Relaxed structures: F-43m DyNiSb(100) on Amm2 BaTiO3(100)

4 cells of DyNiSb(100) on 5 of BaTiO3(100), with [01-1] along [031]; the film is strained by +1.0% and +0.7% in the plane and −0.2% along its normal. The learned potential PET-MAD placed the film on the substrate, for up to three pairs of terminations. DFT then relaxed up to 6 Å on each side of the interface, with the rest of the substrate held and the rest of the film rigid, and the same atoms of each slab alone.

The interface (25 Ba, 28 Dy, 28 Ni, 75 O, 28 Sb and 25 Ti atoms), relaxed in r2SCAN+rVV10:
209
Lattice="-8.0162 4.0134 0 -4.0345 -8.0268 0 0 0 53.76" pbc="T T F"
O -5.98 -5.962 6.523
O -9.983 -1.949 6.523
O -5.97 -1.949 6.523
O -1.956 -1.949 6.523
O -5.959 2.065 6.523
Ba -8.033 -4.016 6.571
Ba -4.02 -4.016 6.571
Ba -8.022 -0.002 6.571
Ba -4.009 -0.002 6.571
Ba -8.012 4.011 6.571
Ti -6.064 -6.054 8.415
O -7.977 -5.98 8.43
O -3.964 -5.98 8.43
O -10.003 -3.945 8.43
O -5.99 -3.945 8.43
Ti -10.067 -2.04 8.415
O -7.966 -1.967 8.43
Ti -6.053 -2.04 8.415
O -3.953 -1.967 8.43
Ti -2.04 -2.04 8.415
O -9.992 0.068 8.43
O -5.979 0.068 8.43
O -1.966 0.068 8.43
O -7.956 2.046 8.43
Ti -6.043 1.973 8.415
O -5.981 -5.965 10.458
Ba -12.045 -4.01 10.466
Ba -8.031 -4.01 10.466
Ba -4.018 -4.01 10.466
O -9.984 -1.951 10.458
O -5.971 -1.951 10.458
O -1.958 -1.951 10.458
Ba -8.021 0.003 10.466
Ba -4.007 0.003 10.466
O -5.96 2.062 10.458
Ti -6.077 -6.061 12.428
O -7.961 -5.971 12.428
O -3.948 -5.971 12.428
O -9.995 -3.932 12.428
O -5.982 -3.932 12.428
Ti -10.08 -2.048 12.428
O -7.951 -1.958 12.428
Ti -6.067 -2.048 12.428
O -3.937 -1.958 12.428
Ti -2.054 -2.048 12.428
O -9.985 0.081 12.428
O -5.971 0.081 12.428
O -1.958 0.081 12.428
Ti -6.056 1.965 12.428
O -7.94 2.055 12.428
O -5.981 -5.965 14.414
Ba -12.045 -4.008 14.414
Ba -8.032 -4.008 14.414
Ba -4.019 -4.008 14.414
O -9.984 -1.952 14.414
O -5.97 -1.952 14.414
O -1.957 -1.952 14.414
Ba -8.022 0.005 14.414
Ba -4.008 0.005 14.414
O -5.96 2.062 14.414
Ti -6.077 -6.061 16.4
O -7.961 -5.971 16.4
O -3.948 -5.971 16.4
O -9.995 -3.932 16.4
O -5.982 -3.932 16.4
Ti -10.08 -2.048 16.4
O -7.951 -1.958 16.4
Ti -6.067 -2.048 16.4
O -3.937 -1.958 16.4
Ti -2.054 -2.048 16.4
O -9.985 0.081 16.4
O -5.971 0.081 16.4
O -1.958 0.081 16.4
Ti -6.056 1.965 16.4
O -7.94 2.055 16.4
O -5.981 -5.965 18.386
Ba -12.045 -4.008 18.386
Ba -8.032 -4.008 18.386
Ba -4.019 -4.008 18.386
O -9.984 -1.952 18.386
O -5.97 -1.952 18.386
O -1.957 -1.952 18.386
Ba -8.022 0.005 18.386
Ba -4.008 0.005 18.386
O -5.96 2.062 18.386
O -3.946 -5.978 20.342
Ti -2.073 -2.053 20.338
Ti -10.078 -2.044 20.329
Ti -6.068 -2.03 20.331
Ti -6.052 1.994 20.337
Ti -6.045 -6.075 20.37
O -7.938 -5.953 20.415
O -9.973 -3.947 20.391
O -5.969 -3.902 20.397
O -7.944 -1.938 20.385
O -3.939 -1.95 20.391
O -9.987 0.086 20.368
O -5.956 0.097 20.377
O -1.955 0.099 20.381
O -7.916 2.075 20.356
O -10.069 -1.942 22.302
O -1.891 -1.935 22.304
Ba -7.995 0.086 22.349
O -5.855 -5.984 22.447
Ba -12.01 -4.006 22.375
Ba -7.939 -4.036 22.406
Ba -4.071 -4.034 22.407
O -5.996 -1.913 22.413
Ba -4.032 0.095 22.376
O -6.039 2.009 22.469
O -1.993 -3.946 24.103
Ti -9.886 -2.005 24.147
O -7.852 -5.981 24.206
O -9.935 -3.918 24.237
Ti -2.211 -2.01 24.16
O -8.018 -1.881 24.179
O -3.981 -1.935 24.153
Ti -6.077 -1.878 24.291
O -1.93 -0.06 24.365
Ti -6.06 2.187 24.396
Ti -5.914 -6.282 24.457
O -3.868 -5.993 24.69
O -5.834 0.05 24.736
O -7.921 2.088 24.71
O -6.095 -3.661 24.815
Ni -9.913 0.113 25.948
Ni -7.975 -5.859 25.996
Dy -5.122 0.027 26.913
Dy -8.651 2.317 26.923
Dy -3.212 -5.979 26.967
Dy -6.729 -3.706 26.963
Sb -3.723 -2.784 27.321
Sb -8.084 -0.881 27.336
Sb -6.096 -6.794 27.401
Sb -9.807 -4.867 27.388
Ni -4.91 -4.819 28.777
Ni -8.933 -2.842 28.785
Ni -2.884 -0.818 28.771
Ni -6.924 1.161 28.75
Sb -6.916 -3.812 30.302
Sb -10.924 -1.839 30.293
Sb -4.9 0.162 30.285
Sb -8.905 2.201 30.282
Dy -5.919 -6.827 30.413
Dy -9.933 -4.859 30.41
Dy -3.893 -2.825 30.39
Dy -7.918 -0.822 30.392
Ni -7.924 -5.837 31.917
Ni -11.932 -3.831 31.917
Ni -5.907 -1.824 31.917
Ni -9.915 0.183 31.917
Sb -5.92 -6.841 33.487
Sb -9.928 -4.834 33.487
Dy -6.915 -3.831 33.487
Sb -3.903 -2.827 33.487
Dy -10.923 -1.824 33.487
Sb -7.911 -0.821 33.487
Dy -4.898 0.183 33.487
Dy -8.906 2.189 33.487
Ni -4.911 -4.834 35.057
Ni -8.919 -2.827 35.057
Ni -2.894 -0.821 35.057
Ni -6.902 1.186 35.057
Dy -5.92 -6.841 36.628
Dy -9.928 -4.834 36.628
Sb -6.915 -3.831 36.628
Dy -3.903 -2.827 36.628
Sb -10.923 -1.824 36.628
Dy -7.911 -0.821 36.628
Sb -4.898 0.183 36.628
Sb -8.906 2.189 36.628
Ni -7.924 -5.837 38.198
Ni -11.932 -3.831 38.198
Ni -5.907 -1.824 38.198
Ni -9.915 0.183 38.198
Sb -5.92 -6.841 39.769
Sb -9.928 -4.834 39.769
Dy -6.915 -3.831 39.769
Sb -3.903 -2.827 39.769
Dy -10.923 -1.824 39.769
Sb -7.911 -0.821 39.769
Dy -4.898 0.183 39.769
Dy -8.906 2.189 39.769
Ni -4.911 -4.834 41.339
Ni -8.919 -2.827 41.339
Ni -2.894 -0.821 41.339
Ni -6.902 1.186 41.339
Dy -5.925 -6.847 42.906
Dy -9.929 -4.827 42.906
Sb -6.912 -3.834 42.903
Dy -3.903 -2.82 42.906
Sb -10.934 -1.818 42.903
Dy -7.916 -0.827 42.906
Sb -4.909 0.189 42.903
Sb -8.903 2.186 42.903
Ni -7.925 -5.837 44.464
Ni -11.934 -3.831 44.464
Ni -5.908 -1.825 44.464
Ni -9.916 0.183 44.464
Dy -2.991 -5.797 46.026
Dy -6.844 -3.868 46.025
Dy -4.982 0.223 46.026
Dy -8.835 2.152 46.025
Sb -5.93 -6.847 46.083
Sb -9.931 -4.827 46.08
Sb -3.906 -2.821 46.08
Sb -7.921 -0.827 46.083
Ni -8.922 -2.83 47.184
Ni -2.897 -0.824 47.184

The strained slab of F-43m DyNiSb(100) alone (28 Dy, 28 Ni and 28 Sb atoms), relaxed in r2SCAN+rVV10:
84
Lattice="-8.0162 4.0134 0 -4.0345 -8.0268 0 0 0 34.56" pbc="T T F"
Ni -7.916 -5.814 6.803
Ni -9.907 0.206 6.803
Sb -5.908 -6.818 7.842
Sb -9.924 -4.808 7.842
Sb -3.898 -2.801 7.842
Sb -7.898 -0.798 7.842
Dy -6.867 -3.728 7.897
Dy -10.954 -1.876 7.897
Dy -4.928 0.131 7.897
Dy -8.858 2.292 7.897
Ni -4.904 -4.809 9.472
Ni -8.912 -2.803 9.472
Ni -2.886 -0.797 9.472
Ni -6.895 1.21 9.472
Dy -5.922 -6.812 11.002
Dy -9.911 -4.815 11.002
Sb -6.904 -3.799 11.005
Dy -3.886 -2.809 11.002
Sb -10.92 -1.809 11.005
Dy -7.913 -0.792 11.002
Sb -4.895 0.198 11.005
Sb -8.895 2.221 11.005
Ni -7.918 -5.815 12.568
Ni -11.926 -3.808 12.568
Ni -5.901 -1.802 12.568
Ni -9.909 0.205 12.568
Sb -5.914 -6.818 14.138
Sb -9.922 -4.812 14.138
Dy -6.909 -3.808 14.138
Sb -3.897 -2.805 14.138
Dy -10.917 -1.802 14.138
Sb -7.905 -0.798 14.138
Dy -4.892 0.205 14.138
Dy -8.9 2.212 14.138
Ni -4.905 -4.812 15.709
Ni -8.913 -2.805 15.709
Ni -2.888 -0.798 15.709
Ni -6.896 1.208 15.709
Dy -5.914 -6.818 17.279
Dy -9.922 -4.812 17.279
Sb -6.909 -3.808 17.279
Dy -3.897 -2.805 17.279
Sb -10.917 -1.802 17.279
Dy -7.905 -0.798 17.279
Sb -4.892 0.205 17.279
Sb -8.9 2.212 17.279
Ni -7.918 -5.815 18.85
Ni -11.926 -3.808 18.85
Ni -5.901 -1.802 18.85
Ni -9.909 0.205 18.85
Sb -5.914 -6.818 20.42
Sb -9.922 -4.812 20.42
Dy -6.909 -3.808 20.42
Sb -3.897 -2.805 20.42
Dy -10.917 -1.802 20.42
Sb -7.905 -0.798 20.42
Dy -4.892 0.205 20.42
Dy -8.9 2.212 20.42
Ni -4.905 -4.812 21.991
Ni -8.913 -2.805 21.991
Ni -2.888 -0.798 21.991
Ni -6.896 1.208 21.991
Dy -5.919 -6.824 23.557
Dy -9.923 -4.804 23.557
Sb -6.906 -3.811 23.554
Dy -3.897 -2.797 23.557
Sb -10.929 -1.796 23.554
Dy -7.91 -0.804 23.557
Sb -4.903 0.211 23.554
Sb -8.897 2.209 23.554
Ni -7.92 -5.815 25.116
Ni -11.928 -3.809 25.115
Ni -5.902 -1.802 25.115
Ni -9.91 0.205 25.116
Sb -5.924 -6.824 26.734
Dy -2.985 -5.774 26.677
Sb -9.925 -4.805 26.732
Dy -6.838 -3.846 26.677
Sb -3.9 -2.798 26.732
Sb -7.915 -0.804 26.734
Dy -4.976 0.246 26.677
Dy -8.829 2.175 26.677
Ni -8.916 -2.808 27.836
Ni -2.891 -0.801 27.836

The interface (25 Ba, 28 Dy, 28 Ni, 75 O, 28 Sb and 25 Ti atoms), relaxed in r2SCAN+rVV10:
209
Lattice="-8.0162 4.0134 0 -4.0345 -8.0268 0 0 0 56" pbc="T T F"
O -7.891 -5.929 7.307
O -3.878 -5.929 7.307
O -9.95 -3.867 7.309
O -5.936 -3.867 7.309
O -7.881 -1.916 7.307
O -3.867 -1.916 7.307
O -9.939 0.146 7.309
O -5.926 0.146 7.309
O -1.912 0.146 7.309
O -7.87 2.098 7.307
Ti -6.092 -6.077 7.428
Ti -10.095 -2.063 7.428
Ti -6.081 -2.063 7.428
Ti -2.068 -2.063 7.428
Ti -6.071 1.95 7.428
Ba -12.043 -4.007 9.225
Ba -8.029 -4.007 9.225
Ba -4.016 -4.007 9.225
Ba -8.018 0.006 9.225
Ba -4.005 0.006 9.225
O -5.973 -5.959 9.307
O -9.976 -1.945 9.307
O -5.963 -1.945 9.307
O -1.949 -1.945 9.307
O -5.952 2.068 9.307
Ti -6.096 -6.079 11.31
O -7.94 -5.962 11.294
O -3.927 -5.962 11.294
O -9.984 -3.913 11.294
O -5.971 -3.913 11.294
Ti -10.099 -2.066 11.31
Ti -6.086 -2.066 11.31
Ti -2.073 -2.066 11.31
O -7.93 -1.949 11.294
O -3.916 -1.949 11.294
O -9.974 0.1 11.294
O -5.96 0.1 11.294
O -1.947 0.1 11.294
Ti -6.075 1.947 11.31
O -7.919 2.064 11.294
O -5.981 -5.965 13.275
Ba -12.045 -4.008 13.275
Ba -8.032 -4.008 13.275
Ba -4.019 -4.008 13.275
O -9.984 -1.952 13.275
O -5.97 -1.952 13.275
O -1.957 -1.952 13.275
Ba -8.022 0.005 13.275
Ba -4.008 0.005 13.275
O -5.96 2.062 13.275
Ti -6.077 -6.061 15.26
O -7.961 -5.971 15.26
O -3.948 -5.971 15.26
O -9.995 -3.932 15.26
O -5.982 -3.932 15.26
Ti -10.08 -2.048 15.26
O -7.951 -1.958 15.26
Ti -6.067 -2.048 15.26
O -3.937 -1.958 15.26
Ti -2.054 -2.048 15.26
O -9.985 0.081 15.26
O -5.971 0.081 15.26
O -1.958 0.081 15.26
Ti -6.056 1.965 15.26
O -7.94 2.055 15.26
O -5.981 -5.965 17.246
Ba -12.045 -4.008 17.246
Ba -8.032 -4.008 17.246
Ba -4.019 -4.008 17.246
O -9.984 -1.952 17.246
O -5.97 -1.952 17.246
O -1.957 -1.952 17.246
Ba -8.022 0.005 17.246
Ba -4.008 0.005 17.246
O -5.96 2.062 17.246
Ti -6.077 -6.061 19.232
O -7.961 -5.971 19.232
O -3.948 -5.971 19.232
O -9.995 -3.932 19.232
O -5.982 -3.932 19.232
Ti -10.08 -2.048 19.232
O -7.951 -1.958 19.232
Ti -6.067 -2.048 19.232
O -3.937 -1.958 19.232
Ti -2.054 -2.048 19.232
O -9.985 0.081 19.232
O -5.971 0.081 19.232
O -1.958 0.081 19.232
Ti -6.056 1.965 19.232
O -7.94 2.055 19.232
Ba -4.043 -8.001 21.201
O -5.997 -5.971 21.208
Ba -8.005 -3.991 21.201
Ba -4.015 -4.008 21.201
O -9.985 -1.967 21.187
O -5.968 -1.932 21.185
O -1.944 -1.948 21.206
Ba -8.042 -0.005 21.201
Ba -3.987 -0.001 21.201
O -5.967 2.056 21.262
O -3.966 -5.991 23.2
O -9.985 -3.986 23.244
O -5.991 -3.942 23.22
O -7.969 -1.96 23.193
Ti -6.047 -2.014 23.245
O -3.951 -1.954 23.198
O -9.988 0.075 23.226
O -5.978 0.109 23.245
O -1.966 0.068 23.226
Ti -6.034 1.997 23.159
Ti -6.038 -6.053 23.269
O -7.984 -5.97 23.282
Ti -10.061 -2.053 23.252
Ti -2.059 -2.017 23.264
O -7.932 2.056 23.275
Ba -7.939 -3.974 25.112
Ba -4.007 -3.999 25.096
O -9.97 -1.993 25.09
O -5.985 -1.907 25.083
Ba -8.09 -0.012 25.112
Ba -4.019 0.04 25.141
Ba -8.001 4 25.143
O -5.931 -5.972 25.16
O -2.011 -1.943 25.161
O -5.969 2.061 25.373
Ni -5.976 2.079 27.201
Ni -3.978 -3.927 28.007
Dy -5.117 -6.075 28.684
Sb -6.058 -2.905 28.698
Dy -2.833 -1.778 28.681
Sb -9.912 -0.929 28.705
Sb -4.036 1.107 28.701
Sb -7.896 3.082 28.708
Dy -9.007 -3.909 28.762
Dy -6.964 0.075 28.764
Ni -7.011 -4.937 30.309
Ni -11.005 -2.927 30.304
Ni -4.96 -0.905 30.303
Ni -8.959 1.107 30.312
Sb -4.988 -5.933 31.823
Dy -5.972 -2.926 31.844
Sb -2.963 -1.909 31.822
Dy -9.995 -0.904 31.846
Dy -3.968 1.092 31.849
Sb -8.993 -3.916 31.858
Sb -6.974 0.086 31.86
Dy -7.965 3.105 31.852
Ni -3.975 -3.921 33.404
Ni -7.983 -1.914 33.404
Ni -1.958 0.093 33.404
Ni -5.966 2.099 33.404
Dy -4.984 -5.927 34.975
Dy -8.992 -3.921 34.975
Sb -5.979 -2.917 34.975
Dy -2.967 -1.914 34.975
Sb -9.988 -0.911 34.975
Dy -6.975 0.093 34.975
Sb -3.962 1.096 34.975
Sb -7.97 3.103 34.975
Ni -6.988 -4.924 36.545
Ni -10.996 -2.917 36.545
Ni -4.971 -0.911 36.545
Ni -8.979 1.096 36.545
Sb -4.984 -5.927 38.116
Sb -8.992 -3.921 38.116
Dy -5.979 -2.917 38.116
Sb -2.967 -1.914 38.116
Dy -9.988 -0.911 38.116
Sb -6.975 0.093 38.116
Dy -3.962 1.096 38.116
Dy -7.97 3.103 38.116
Ni -3.975 -3.921 39.686
Ni -7.983 -1.914 39.686
Ni -1.958 0.093 39.686
Ni -5.966 2.099 39.686
Dy -4.984 -5.927 41.257
Dy -8.992 -3.921 41.257
Sb -5.979 -2.917 41.257
Dy -2.967 -1.914 41.257
Sb -9.988 -0.911 41.257
Dy -6.975 0.093 41.257
Sb -3.962 1.096 41.257
Sb -7.97 3.103 41.257
Ni -6.988 -4.924 42.827
Ni -10.996 -2.917 42.827
Ni -4.971 -0.911 42.827
Ni -8.979 1.096 42.827
Sb -4.995 -5.921 44.391
Sb -8.989 -3.924 44.391
Dy -5.98 -2.91 44.394
Sb -2.963 -1.917 44.391
Dy -9.993 -0.917 44.393
Sb -6.986 0.099 44.391
Dy -3.968 1.09 44.393
Dy -7.971 3.11 44.394
Ni -3.977 -3.92 45.952
Ni -7.985 -1.914 45.951
Ni -1.96 0.092 45.951
Ni -5.968 2.1 45.952
Dy -5.068 -5.887 47.514
Dy -8.921 -3.958 47.513
Dy -2.895 -1.951 47.513
Dy -7.059 0.133 47.514
Sb -5.983 -2.911 47.568
Sb -9.998 -0.917 47.571
Sb -3.972 1.09 47.571
Sb -7.973 3.11 47.568
Ni -10.999 -2.92 48.672
Ni -4.973 -0.914 48.672
